Relaxed surfaces of La5Si4 (Pnma)

Miller indices refer to the conventional cell with roughly a = 8.1 Å, b = 15.4 Å, c = 8.2 Å. A slab's termination, or an adsorbate's site, needn't be the most stable one. Unless it was free, the lattice is the bulk crystal's, which may come from another functional.

A (132) slab (80 La and 64 Si atoms, net moment 9.8 μB), relaxed in r2SCAN:
144
Lattice="18.1022 0 0 3.5319 18.9404 0 0 0 27.3926" pbc="T T F"
La 3.574 12.136 7.967
Si 5.53 6.204 8.38
La 18.302 4.522 8.524
La 13.688 4.474 8.768
Si 16.083 15.551 8.832
Si 1.391 1.912 8.933
La 14.536 18.043 8.892
La 16.43 1.635 9.021
La 8.103 4.407 8.957
Si 14.046 7.385 9.038
La 3.447 8.265 8.981
La 10.133 14.39 9.045
Si 6.329 1.881 9.111
Si 11.58 11.5 9.058
Si 7.45 16.614 9.106
Si 19.441 10.555 9.225
La 8.62 11.139 9.201
La 18.236 13.536 9.251
La 4.469 17.647 9.349
La 11.223 8.25 9.423
La 13.928 13.542 9.352
Si 3.107 14.659 9.396
La 4.071 3.943 9.481
La 10.182 17.883 9.622
Si 8.584 1.42 9.672
La 16.954 7.612 9.669
Si 13.486 1.055 9.762
Si 10.941 5.272 9.792
Si 17.182 10.667 9.804
Si 5.396 10.696 9.923
La 6.098 13.924 9.938
La 18.425 17.193 9.858
La 3.792 0.588 10.225
La 7.049 7.924 10.179
Si 12.494 16.054 10.187
Si 1.611 6.25 10.443
La 14.345 10.069 10.464
Si 16.205 4.292 10.673
La 11.004 2.591 11.237
Si 8.859 13.455 11.49
Si 16.044 18.712 11.554
La 3.086 12.127 11.657
Si 6.937 5.387 11.828
Si 4.609 9.229 11.773
Si 20.673 18.738 11.763
La 0.785 2.473 11.915
La 13.845 6.346 11.92
Si 9.368 9.038 12.011
La 19.39 9.064 11.98
Si 18.274 14.775 11.972
La 6.731 2.362 12.065
La 11.184 11.626 12.108
La 15.292 15.652 12.069
La 7.332 16.118 12.057
La 12.779 18.515 12.207
Si 14.089 12.711 12.315
La 14.778 2.09 12.372
La 3.954 6.111 12.425
La 3.088 15.694 12.413
Si 4.931 18.29 12.423
La 6.963 11.216 12.527
Si 3.759 3.006 12.554
La 9.857 5.827 12.574
Si 11.695 8.571 12.625
Si 16.237 8.492 12.703
La 16.981 11.905 12.664
Si 9.658 18.114 12.761
La 17.857 5.741 13.013
La 11.211 15.234 12.952
Si 5.383 13.865 13.125
Si 12.458 4.042 13.55
La 18.2 17.478 13.625
Si 9.176 2.262 13.843
La 6.966 7.766 13.768
Si 19.783 11.38 14.268
La 3.777 0.563 14.38
La 13.955 10.01 14.44
Si 15.508 7.13 14.632
La 8.184 13.339 14.729
Si 8.929 16.753 14.69
La 11.777 0.477 14.819
Si 17.875 3.298 14.838
Si 13.471 16.673 14.768
La 18.203 14.029 14.866
La 17.68 0.193 14.968
La 6.856 4.214 15.021
Si 2.133 6.955 14.969
La 3.976 9.551 14.979
Si 11.077 12.533 15.077
La 12.387 6.73 15.185
La 14.903 3.942 15.327
La 17.834 9.126 15.336
La 9.874 9.593 15.324
La 13.982 13.619 15.285
Si 6.892 10.47 15.42
La 5.775 16.181 15.413
Si 15.798 16.207 15.381
La 2.747 3.831 15.478
La 11.321 18.898 15.473
Si 14.697 0.917 15.564
Si 4.493 6.507 15.63
Si 20.557 16.015 15.62
La 3.978 13.117 15.735
Si 9.122 6.532 15.839
Si 16.307 11.789 15.902
La 10.63 3.713 16.156
Si 5.43 2.012 16.72
Si 1.921 0.054 16.95
La 10.821 15.175 16.928
La 17.842 5.716 17.167
Si 12.672 9.19 17.205
La 18.117 17.321 17.213
La 6.741 8.052 17.535
La 19.068 11.32 17.454
Si 19.77 14.548 17.469
Si 10.693 1.032 17.6
Si 8.148 5.249 17.631
Si 7.984 14.577 17.589
Si 13.05 4.884 17.72
La 8.212 17.633 17.724
La 14.984 7.362 17.771
La 17.563 2.361 17.911
La 2.594 7.597 18.043
Si 3.956 10.586 17.997
La 11.238 11.703 18.04
La 13.943 16.994 17.969
La 6.93 11.708 18.141
La 16.546 14.105 18.192
Si 5.725 14.69 18.168
Si 15.305 4.423 18.282
Si 17.716 8.63 18.287
La 15.033 10.854 18.348
Si 13.586 13.745 18.335
La 13.531 1.898 18.435
La 5.204 4.669 18.372
La 3.616 16.98 18.412
Si 11.12 17.859 18.355
Si 2.141 4.392 18.46
La 10.63 7.202 18.5
La 7.946 1.83 18.625
Si 9.083 9.694 18.56
La 3.332 1.782 18.868
Si 16.104 0.1 19.013
La 3.49 13.108 19.425

A (010) slab (20 La and 16 Si atoms, net moment 3.3 μB), relaxed in r2SCAN:
36
Lattice="8.079 0 0 0 8.1613 0 0 0 29.6805" pbc="T T F"
Si 1.701 4.096 8.053
Si 5.741 8.146 8.053
La 0.23 1.509 8.788
La 4.27 2.571 8.788
La 7.23 5.581 8.794
La 3.191 6.661 8.794
Si 2.574 0.923 10.918
Si 6.614 3.158 10.918
Si 4.883 4.936 10.901
Si 0.844 7.306 10.901
La 5.803 0.009 11.025
La 1.764 4.071 11.025
La 7.183 5.402 13.095
La 3.144 6.84 13.095
La 0.232 1.457 13.232
La 4.271 2.624 13.232
Si 1.84 4.322 14.167
Si 5.879 7.92 14.167
Si 2.2 0.241 15.514
Si 6.239 3.839 15.514
La 3.808 5.537 16.448
La 7.847 6.705 16.448
La 4.935 1.322 16.586
La 0.896 2.759 16.586
La 6.315 4.09 18.655
La 2.276 8.152 18.655
Si 7.235 0.855 18.78
Si 3.196 3.225 18.78
Si 1.465 5.004 18.762
Si 5.505 7.238 18.762
La 4.888 1.5 20.886
La 0.849 2.58 20.886
La 3.809 5.59 20.892
La 7.849 6.652 20.892
Si 2.338 0.016 21.628
Si 6.378 4.065 21.628

A (001) slab (40 La and 32 Si atoms, net moment 5.3 μB), relaxed in r2SCAN with the first 28 atoms held:
72
Lattice="8.079 0 0 0 15.4705 0 0 0 30.8326" pbc="T T F"
Si 6.589 3.868 12.388
Si 3.223 11.603 12.585
Si 6.252 8.45 13.142
Si 6.252 14.756 13.142
La 1.783 3.868 13.394
La 6.296 11.603 13.358
Si 1.827 0.715 13.61
Si 1.827 7.02 13.61
Si 4.856 3.868 14.167
Si 1.49 11.603 14.364
La 7.167 1.746 14.693
La 7.167 5.989 14.693
La 3.811 9.326 14.851
La 3.811 13.88 14.851
La 7.85 9.326 15.981
La 7.85 13.88 15.981
La 3.127 1.746 16.14
La 3.127 5.989 16.14
Si 5.529 11.603 16.468
Si 0.817 3.868 16.665
Si 5.867 0.715 17.223
Si 5.867 7.02 17.223
La 5.822 3.868 17.438
La 2.257 11.603 17.475
Si 2.212 8.45 17.69
Si 2.212 14.756 17.69
Si 7.262 11.603 18.248
Si 2.55 3.868 18.445
La 7.345 9.249 8.13
La 7.345 13.956 8.13
La 3.044 1.616 8.158
La 3.044 6.119 8.158
Si 5.423 11.603 8.659
Si 0.982 3.868 8.944
La 2.286 11.603 8.853
La 6.043 3.868 8.988
Si 5.725 0.827 9.168
Si 5.725 6.908 9.168
Si 1.887 8.542 9.381
Si 1.887 14.664 9.381
Si 7.247 11.603 10.218
Si 2.862 3.868 10.362
La 4.679 9.451 10.687
La 4.679 13.755 10.687
La 0.195 1.54 10.869
La 0.195 6.195 10.869
La 4.371 1.613 11.964
La 4.371 6.122 11.964
La 0.868 9.513 12.054
La 0.868 13.693 12.054
La 4.907 9.513 18.778
La 4.907 13.693 18.778
La 0.331 1.613 18.869
La 0.331 6.122 18.869
La 4.234 1.54 19.964
La 4.234 6.195 19.964
La 0.64 9.451 20.146
La 0.64 13.755 20.146
Si 6.902 3.868 20.47
Si 3.207 11.603 20.614
Si 5.927 8.542 21.451
Si 5.927 14.664 21.451
Si 1.686 0.827 21.664
Si 1.686 6.908 21.664
La 2.004 3.868 21.845
Si 5.021 3.868 21.889
La 6.325 11.603 21.979
Si 1.384 11.603 22.174
La 7.083 1.616 22.675
La 7.083 6.119 22.675
La 3.305 9.249 22.703
La 3.305 13.956 22.703

A (100) slab (40 La and 32 Si atoms, net moment 4.6 μB), relaxed in r2SCAN:
72
Lattice="8.1613 0 0 0 15.4705 0 0 0 31.3402" pbc="T T F"
La 1.413 9.366 8.234
La 1.413 13.84 8.234
Si 7.6 11.603 8.666
La 3.004 1.77 8.771
La 3.004 5.965 8.771
La 4.395 11.603 9.094
Si 4.184 8.565 9.437
Si 4.184 14.64 9.437
La 7.904 3.868 9.665
Si 0.335 0.74 9.765
Si 0.335 6.995 9.765
Si 4.908 3.868 10.015
Si 1.165 11.603 10.348
La 6.826 9.53 10.777
La 6.826 13.676 10.777
Si 2.715 3.868 10.875
La 5.779 1.251 11.483
La 5.779 6.484 11.483
La 2.684 9.345 11.96
La 2.684 13.861 11.96
Si 4.908 11.603 12.436
La 1.292 1.701 12.567
La 1.292 6.035 12.567
Si 7.27 3.868 13.041
La 4.183 3.868 13.538
Si 7.893 8.457 13.478
La 8.158 11.603 13.495
Si 7.893 14.749 13.478
Si 3.912 0.722 13.837
Si 3.912 7.014 13.837
Si 3.113 11.603 14.241
Si 0.824 3.868 14.818
La 5.384 9.506 14.838
La 5.384 13.7 14.838
La 6.675 1.609 15.442
La 6.675 6.127 15.442
La 1.486 9.344 15.898
La 1.486 13.862 15.898
La 2.778 1.77 16.502
La 2.778 5.965 16.502
Si 7.337 11.603 16.523
Si 5.048 3.868 17.099
Si 4.249 8.457 17.503
Si 4.249 14.749 17.503
La 0.003 3.868 17.845
La 3.979 11.603 17.802
Si 0.268 0.721 17.862
Si 0.268 7.014 17.862
Si 0.892 11.603 18.299
La 6.869 9.436 18.773
La 6.869 13.77 18.773
Si 3.253 3.868 18.904
La 5.477 1.61 19.381
La 5.477 6.125 19.381
La 2.382 8.986 19.857
La 2.382 14.22 19.857
Si 5.446 11.603 20.466
La 1.335 1.794 20.563
La 1.335 5.941 20.563
Si 6.997 3.868 20.992
Si 3.253 11.603 21.325
Si 7.826 8.475 21.575
Si 7.826 14.731 21.575
La 0.257 11.603 21.675
Si 3.977 0.83 21.903
Si 3.977 6.905 21.903
La 3.766 3.868 22.246
La 5.157 9.506 22.569
La 5.157 13.7 22.569
Si 0.561 3.868 22.675
La 6.748 1.63 23.107
La 6.748 6.105 23.107

A (231) slab (80 La and 64 Si atoms, net moment 10.9 μB), relaxed in r2SCAN with the first 56 atoms held:
144
Lattice="18.2126 0 0 -3.7305 18.9023 0 0 0 27.2043" pbc="T T F"
La 13.781 9.614 11.547
La 11.34 6.851 11.575
Si 15.157 15.288 11.654
La -2.072 12.407 11.834
Si 8.086 6.035 11.936
La 4.025 12.658 11.921
La 9.677 16.538 11.91
La 1.221 7.139 11.985
Si 5.796 9.914 11.975
Si 14.874 0.57 12.127
Si 10.653 10.012 12.114
Si 1.518 0.668 12.266
La 6.094 3.443 12.257
Si -0.772 4.547 12.306
La 12.119 12.946 12.331
La -0.441 16.826 12.321
La 5.656 17.077 12.408
Si 6.64 14.196 12.588
La 11.746 0.968 12.694
La 14.187 3.731 12.667
Si 3.882 1.106 12.891
La 2.072 3.727 12.933
La 13.466 17.446 12.933
La 0.985 10.663 13.042
Si 2.812 16.209 12.965
Si 8.386 1.304 13.173
Si 13.954 6.956 13.248
La 9.882 4.096 13.458
La 8.331 8.566 13.746
Si 4.258 5.706 13.957
Si 9.826 11.358 14.031
La 17.228 1.999 14.162
Si 11.67 15.355 14.239
La 16.14 8.935 14.271
Si 14.331 11.555 14.313
La 1.016 14.118 14.271
La 4.025 8.931 14.538
La 6.467 11.694 14.51
Si 7.842 17.368 14.617
La 8.826 14.487 14.797
Si 0.772 8.115 14.899
La 12.119 9.219 14.948
Si -1.518 11.994 14.938
La 14.923 14.739 14.884
La 2.363 18.618 14.873
Si 7.56 2.65 15.091
Si 3.338 12.092 15.077
Si 12.416 2.748 15.229
La 16.992 5.523 15.22
La 14.187 0.003 15.284
Si 10.126 6.627 15.269
La 4.805 15.027 15.294
La 2.072 0.255 15.371
La 6.873 5.811 15.63
Si -0.675 16.276 15.551
La 4.431 3.048 15.657
La 4.809 4.59 7.956
Si 0.928 1.909 8.271
La 12.766 5.061 8.378
Si 5.994 7.283 8.358
La 15.644 9.85 8.446
La 9.945 16.593 8.374
Si 10.867 7.523 8.625
La 2.914 7.639 8.625
Si 8.489 11.963 8.61
La 5.664 10.536 8.874
Si 3.977 12.919 8.903
La 0.115 4.678 9.012
La 11.326 10.707 9.003
Si 13.179 7.902 9.103
La 8.546 5.25 9.173
Si -0.025 8.208 9.302
La -1.221 14.538 9.281
La -2.937 17.918 9.292
Si 6.582 2.761 9.358
Si 15.204 3.848 9.382
La 1.444 11.134 9.443
La 6.708 14.635 9.382
Si 0.099 17.285 9.404
La 13.51 1.302 9.492
Si 5.153 17.411 9.481
La 8.363 8.734 9.647
Si 14.006 12.05 9.626
Si 9.927 13.796 9.574
La 13.016 14.875 9.58
La 3.32 1.672 9.829
La 2.672 15.444 9.854
Si 7.538 17.811 9.91
La 9.284 1.518 10.009
Si 2.95 5.064 10.17
Si 11.913 17.963 10.215
La 17.254 1.904 10.557
La 15.658 6.586 10.715
La 2.561 18.73 10.729
Si 11.499 3.529 10.757
Si -1.141 9.405 11.086
La 5.257 6.89 11.337
Si 3.475 9.501 11.26
Si 0.774 13.39 11.268
La 8.245 11.956 11.549
La 9.967 0.706 15.655
Si 14.738 3.16 15.944
La 12.955 5.772 15.868
Si 13.708 18.174 15.936
Si 1.141 3.256 16.118
Si 6.713 9.133 16.448
La 2.555 6.076 16.489
La 11.921 12.834 16.476
La 0.959 10.757 16.647
Si 15.262 7.598 17.034
Si 2.569 13.601 16.99
La 8.929 11.144 17.196
Si 6.944 13.753 17.295
La 14.893 10.99 17.375
La 11.81 16.12 17.35
Si 4.206 0.611 17.578
La 9.849 3.928 17.557
La 1.466 16.689 17.624
Si 4.555 17.769 17.63
La 4.702 11.36 17.713
Si 9.329 14.153 17.723
La 16.768 1.527 17.762
Si 3.008 8.814 17.822
Si 11.631 9.9 17.847
Si 14.383 14.279 17.8
La 7.774 16.929 17.823
Si 0.025 4.454 17.902
La -0.794 13.646 17.912
La -2.51 17.026 17.923
La 9.667 7.412 18.031
Si 5.034 4.759 18.102
La 6.887 1.955 18.202
La -0.115 7.984 18.192
La 12.548 2.126 18.331
Si 10.505 18.645 18.301
Si 9.724 0.699 18.594
La 15.299 5.022 18.58
Si 7.345 5.139 18.579
La 2.568 2.812 18.758
Si 12.219 5.379 18.846
La 5.447 7.601 18.827
La 4.537 14.971 18.83
Si -0.928 10.753 18.934
La 13.404 8.072 19.248

A (221) slab (80 La and 64 Si atoms, net moment 12.8 μB), relaxed in r2SCAN:
144
Lattice="17.453 0 0 -3.7398 17.8245 0 0 0 28.5469" pbc="T T F"
La 2.249 3.139 8.147
Si 13.763 0.359 8.226
La 6.203 13.648 8.193
La -1.469 16.237 8.239
La 10.512 3.282 8.41
La -0.067 11.123 8.593
Si 4.189 0.66 8.684
La 16.745 0.788 8.803
Si -0.642 3.862 8.831
La 8.611 10.887 8.865
Si 0.393 14.129 9.026
La 0.573 6.699 9.143
Si 15.575 8.701 9.05
Si 8.919 13.851 9.147
Si 7.77 4.021 9.228
La 12.027 12.712 9.323
La 7.734 0.913 9.433
Si 12.044 5.519 9.518
La 7.626 16.895 9.52
Si 6.549 8.823 9.581
La 9.225 6.888 9.662
Si 14.661 10.824 9.725
La 13.844 2.727 9.793
La 3.064 12.968 9.789
Si 13.576 15.314 9.819
Si 3.205 5.434 9.889
La 12.613 8.49 9.952
Si 5.752 11.06 10
Si 4.702 15.619 10.232
Si 2.405 0.96 10.305
La 4.959 2.944 10.406
La 15.07 5.925 10.409
La 10.701 16.222 10.36
La 3.555 8.659 10.504
La 6.125 6.138 10.722
Si 10.554 1.614 10.778
La 1.416 16.46 10.879
Si 10.448 10.402 11.109
La -1.673 13.429 11.143
Si 1.542 10.841 11.29
La 0.445 3.374 11.612
La 6.777 13.7 11.583
La -1.103 9.316 11.915
Si 12.795 14.278 11.887
Si 15.6 1.153 11.974
Si 0.347 6.667 12.113
La 8.62 3.521 12.173
La -2.99 17.038 12.204
Si 3.824 14.59 12.323
La 11.897 5.096 12.5
La 7.481 9.459 12.465
La 13.18 11.129 12.478
Si 6.488 1.19 12.555
Si 8.92 6.532 12.588
Si 8.548 15.986 12.603
Si 14.756 3.396 12.726
Si 13.637 7.756 12.95
La 4.216 11.326 12.862
La 10.035 12.971 12.906
La 5.487 17.353 12.855
La 3.035 5.503 12.988
La 12.543 1.126 13.093
Si -0.419 15.685 13.226
Si 5.693 3.434 13.324
Si 4.628 8.181 13.453
La 1.082 13.073 13.51
La 3.438 1.094 13.746
La 10.71 8.717 13.784
Si -1.54 11.604 13.955
Si 7.043 12.095 14.05
La 11.358 16.362 14.053
La 1.582 9.033 14.2
La 15.871 5.914 14.347
Si 10.41 2.852 14.497
La 2.355 16.41 14.494
Si 1.54 3.343 14.592
La 6.743 6.23 14.763
La 14.015 13.853 14.801
La 16.371 1.874 15.037
Si 12.825 6.766 15.094
Si 11.76 11.513 15.223
Si -3.321 17.087 15.321
La 4.91 13.821 15.454
La 7.418 1.976 15.641
Si 3.816 7.191 15.597
La 14.418 9.444 15.559
La 13.237 3.621 15.684
La 8.227 15.419 15.692
Si 2.697 11.551 15.821
Si 5.165 16.786 15.944
Si 8.533 8.415 15.959
La 5.556 9.851 16.047
Si 10.965 13.757 15.992
La 4.273 3.819 16.069
La 9.972 5.488 16.082
Si 13.629 0.357 16.224
La -0.749 15.734 16.343
Si -0.347 8.28 16.434
La 8.833 11.427 16.374
La 1.103 5.631 16.632
Si 1.853 13.794 16.573
Si 4.658 0.669 16.66
La -0.445 11.573 16.935
La 10.676 1.248 16.964
Si 15.911 4.106 17.257
La 1.673 1.518 17.403
Si 7.005 4.545 17.438
La 12.298 16.311 17.668
La 11.328 8.809 17.824
Si 6.899 13.333 17.769
La 13.898 6.289 18.043
La 2.383 9.022 18.138
La 12.494 12.003 18.141
Si -2.405 13.987 18.242
La 3.012 16.55 18.187
Si 9.011 17.153 18.315
Si 11.701 3.887 18.547
La 4.84 6.457 18.595
Si 14.248 9.514 18.658
Si 0.137 17.458 18.728
La 14.389 1.979 18.758
Si 2.792 4.123 18.822
La 3.609 12.22 18.754
La 8.228 8.059 18.885
Si 10.904 6.124 18.966
Si 5.409 9.429 19.029
La 6.087 15.876 19.027
La 9.719 14.034 19.114
La 5.426 2.235 19.224
Si 9.683 10.926 19.319
Si 8.534 1.096 19.399
La -0.573 8.248 19.404
Si 17.06 0.819 19.521
Si 1.878 6.246 19.497
La 8.842 4.06 19.682
Si 0.642 11.086 19.716
La 0.708 14.159 19.744
Si 13.264 14.287 19.863
La 0.067 3.824 19.954
La 6.941 11.665 20.137
Si 3.69 14.588 20.321
La -2.271 16.535 20.307
La 11.25 1.299 20.354
La -2.249 11.808 20.399

A (121) slab (60 La and 48 Si atoms, net moment 9.4 μB), relaxed in r2SCAN with the first 36 atoms held:
108
Lattice="11.4838 0 0 -0.1163 19.2666 0 0 0 29.0588" pbc="T T F"
Si 4.476 18.089 12.43
La 6.835 11.257 12.477
La 2.548 1.247 12.722
La 6.571 1.429 12.738
La 4.796 5.415 12.706
La 8.82 5.597 12.722
Si 6.775 8.022 13.014
La 4.416 14.854 12.967
Si 3.903 11.642 13.426
Si 9.977 11.446 13.69
La 1.458 17.125 13.729
La 7.226 17.109 13.75
La 1.206 10.108 13.763
Si 2.438 7.193 14.131
Si 11.438 7.206 14.114
La 10.162 0.143 14.21
Si 9.703 3.157 14.279
La 1.151 4.177 14.373
Si 4.294 2.961 14.543
La 0.771 13.617 14.634
La 8.232 13.685 14.804
Si 6.821 6.542 15.008
Si 10.23 16.147 15.046
La 8.82 9.003 15.251
La 4.796 9.072 15.421
Si 1.39 0.461 15.512
La 4.416 18.511 15.682
Si 7.464 0.265 15.776
La 7.006 3.279 15.845
Si 3.129 15.495 15.924
Si 5.613 15.483 15.941
La 4.109 5.564 16.326
La 9.825 5.579 16.305
La 4.361 12.581 16.291
Si 7.074 11.242 16.364
Si 1.664 11.046 16.628
Si 10.257 2.248 8.174
La 8.332 4.518 8.178
La 3.143 9.192 8.253
La 10.516 9.163 8.296
La 0.6 4.746 8.411
La 0.974 14.414 8.522
La 10.026 18.23 8.543
Si 1.039 11.383 8.596
Si 9.563 15.229 8.862
La 1.628 1.252 9.012
La 7.228 1.338 9.012
La 6.974 13.434 9.068
Si 4.255 15.007 9.16
La 4.323 3.716 9.584
Si 3.88 6.672 9.673
Si 5.691 10.519 9.654
Si 8.103 10.515 9.682
Si 9.89 6.472 9.752
La 6.832 7.587 9.955
La 6.445 17.004 10.053
La 2.476 17.151 10.18
Si 4.586 0.323 10.476
Si 1.089 9.862 10.455
La 3.223 12.444 10.529
Si 7.082 3.864 10.807
La 10.389 12.446 10.792
Si 1.626 3.654 11.066
La 10.194 2.577 11.195
La 1.208 6.768 11.179
Si 8.784 18.923 11.314
Si 11.329 18.917 11.296
Si 1.296 14.657 11.675
La 10.036 15.999 11.718
La 3.972 9.03 11.777
La 9.791 9.006 11.801
Si 7.324 14.438 11.945
Si 10.309 14.676 17.005
La 8.179 16.98 17.092
La 1.112 7.877 17.178
La 10.456 1.862 17.293
La 3.038 2.224 17.253
La 0.846 17.218 17.311
La 10.223 11.495 17.408
Si 1.031 4.611 17.637
Si 4.207 7.961 18.239
Si 9.531 8.17 18.249
La 6.823 6.451 18.311
La 1.876 13.667 18.542
La 7.196 13.836 18.628
La 6.838 0.646 18.771
Si 5.619 3.613 18.841
Si 8.218 3.552 18.78
Si 3.711 19.047 18.787
La 6.762 10.209 19.188
La 4.543 16.207 19.159
Si 4.624 12.679 19.433
Si 9.615 18.562 19.387
La 2.61 10.325 19.472
Si 1.008 3.027 19.575
La 3.011 5.678 19.914
La 10.54 5.656 19.921
Si 7.702 17.109 20.012
Si 1.634 16.184 20.094
Si 9.054 12.19 20.231
Si 11.374 12.278 20.184
La 10.271 15.221 20.2
Si 8.364 7.823 20.324
La 1.089 18.998 20.348
Si 1.129 7.813 20.41
La 3.805 2.042 20.663
La 9.878 1.98 20.828
La 10.44 9.643 21.178

A (132) slab (80 La and 64 Si atoms, net moment 10.1 μB), relaxed in r2SCAN with the first 64 atoms held:
144
Lattice="18.1022 0 0 3.5319 18.9404 0 0 0 27.6882" pbc="T T F"
La 13.962 10.041 11.767
Si 8.913 16.711 11.785
Si 13.467 16.678 11.831
La 11.787 0.452 11.935
Si 17.788 3.281 11.926
Si 15.509 7.167 11.889
La 17.671 0.234 11.973
La 6.751 4.22 12.114
Si 11.057 12.611 12.125
La 18.249 13.914 12.068
Si 2.138 6.931 12.222
La 3.964 9.535 12.212
La 8.108 13.571 12.283
La 5.538 16.378 12.256
La 9.847 9.572 12.43
La 12.416 6.765 12.457
La 13.991 13.608 12.501
Si 15.816 16.212 12.491
La 17.808 9.23 12.645
Si 6.897 10.533 12.588
La 11.204 18.924 12.599
La 14.854 3.969 12.74
Si 14.737 0.922 12.787
La 2.635 3.751 12.778
Si 20.548 15.976 12.824
Si 9.042 6.433 12.928
Si 4.487 6.465 12.882
La 3.993 13.102 12.946
La 10.596 3.663 13.173
Si 16.292 11.801 13.272
Si 5.342 1.99 13.754
La 11 15.308 13.77
Si 1.869 0.112 13.934
La 17.845 5.734 13.918
Si 12.554 9.241 14.417
La 18.249 17.379 14.516
La 6.751 7.94 14.742
Si 6.256 14.576 14.806
Si 19.804 14.609 14.76
Si 10.577 1.18 14.901
Si 8.297 5.065 14.864
La 13.991 17.073 14.948
La 8.108 17.291 14.91
La 11.038 11.812 15.043
La 17.641 2.118 15.089
Si 3.846 10.509 15.1
Si 13.029 4.83 15.198
La 14.854 7.434 15.188
La 16.429 14.277 15.231
La 18.999 11.469 15.258
La 5.205 4.664 15.432
La 2.635 7.471 15.405
La 6.78 11.507 15.476
Si 8.605 14.111 15.466
La 10.596 7.128 15.62
Si 17.788 8.431 15.563
La 3.993 16.822 15.574
La 7.643 1.867 15.715
La 13.526 1.649 15.753
Si 13.337 13.875 15.799
Si 11.057 17.761 15.763
Si 1.83 4.331 15.904
Si 15.378 4.364 15.857
La 14.884 11.001 15.922
La 3.809 0.498 8.116
Si 16.23 4.286 8.461
La 11.109 2.561 8.643
La 6.728 2.403 9.027
Si 15.83 18.861 8.999
La 0.63 2.448 9.078
Si 4.369 9.379 9.131
La 2.987 12.202 9.07
Si 9.052 13.394 9.114
La 7.418 15.77 9.069
La 12.709 18.537 9.142
Si 20.721 18.688 9.084
La 14.193 6.392 9.174
La 11.312 11.462 9.239
Si 18.374 14.43 9.154
Si 6.866 5.308 9.262
La 19.557 8.906 9.372
La 15.397 15.601 9.399
Si 9.451 8.932 9.495
Si 4.975 18.266 9.533
La 14.91 1.964 9.634
La 6.98 11.252 9.572
Si 13.996 12.932 9.597
La 3.027 15.731 9.614
Si 3.68 2.947 9.695
La 3.994 6.025 9.664
La 16.716 11.703 9.756
Si 9.577 18.051 9.841
La 9.775 5.88 9.967
Si 11.684 8.483 10.111
Si 16.36 8.552 10.091
La 11.269 15.192 10.079
La 17.88 5.833 10.302
Si 5.327 13.865 10.262
La 18.205 17.376 10.285
Si 12.527 4.173 10.64
La 6.846 7.975 10.573
Si 9.115 2.146 10.861
Si 19.687 11.287 11.454
La 3.815 0.534 11.609
La 3.397 1.567 16.079
Si 9.158 9.755 16.234
Si 19.731 18.895 16.827
Si 16.318 16.869 17.048
La 3.897 13.067 17.116
La 10.64 3.666 17.403
Si 5.416 7.177 17.426
La 10.966 15.209 17.386
La 17.577 5.849 17.61
Si 12.486 12.49 17.597
Si 17.161 12.558 17.578
La 19.071 15.161 17.721
Si 1.166 2.991 17.847
La 12.129 9.339 17.932
La 6.749 15.017 18.024
Si 7.064 18.094 17.994
La 10.403 0.137 18.055
La 7.717 5.311 18.074
Si 14.849 8.11 18.091
La 3.763 9.789 18.116
Si 5.768 2.776 18.155
Si 19.394 12.11 18.193
La 13.449 5.441 18.29
La 9.288 12.136 18.316
La 17.534 9.58 18.449
Si 3.877 15.734 18.426
La 16.137 2.504 18.546
Si 10.471 6.612 18.534
La 14.652 14.65 18.514
Si 8.125 2.354 18.604
La 3.325 5.272 18.619
Si 1.691 7.647 18.574
La 7.756 8.839 18.618
Si 6.374 11.663 18.557
La 10.113 18.593 18.611
Si 13.015 2.181 18.689
La 4.015 18.639 18.661
La 17.736 18.481 19.045
Si 12.615 16.755 19.228
La 3.403 1.603 19.573
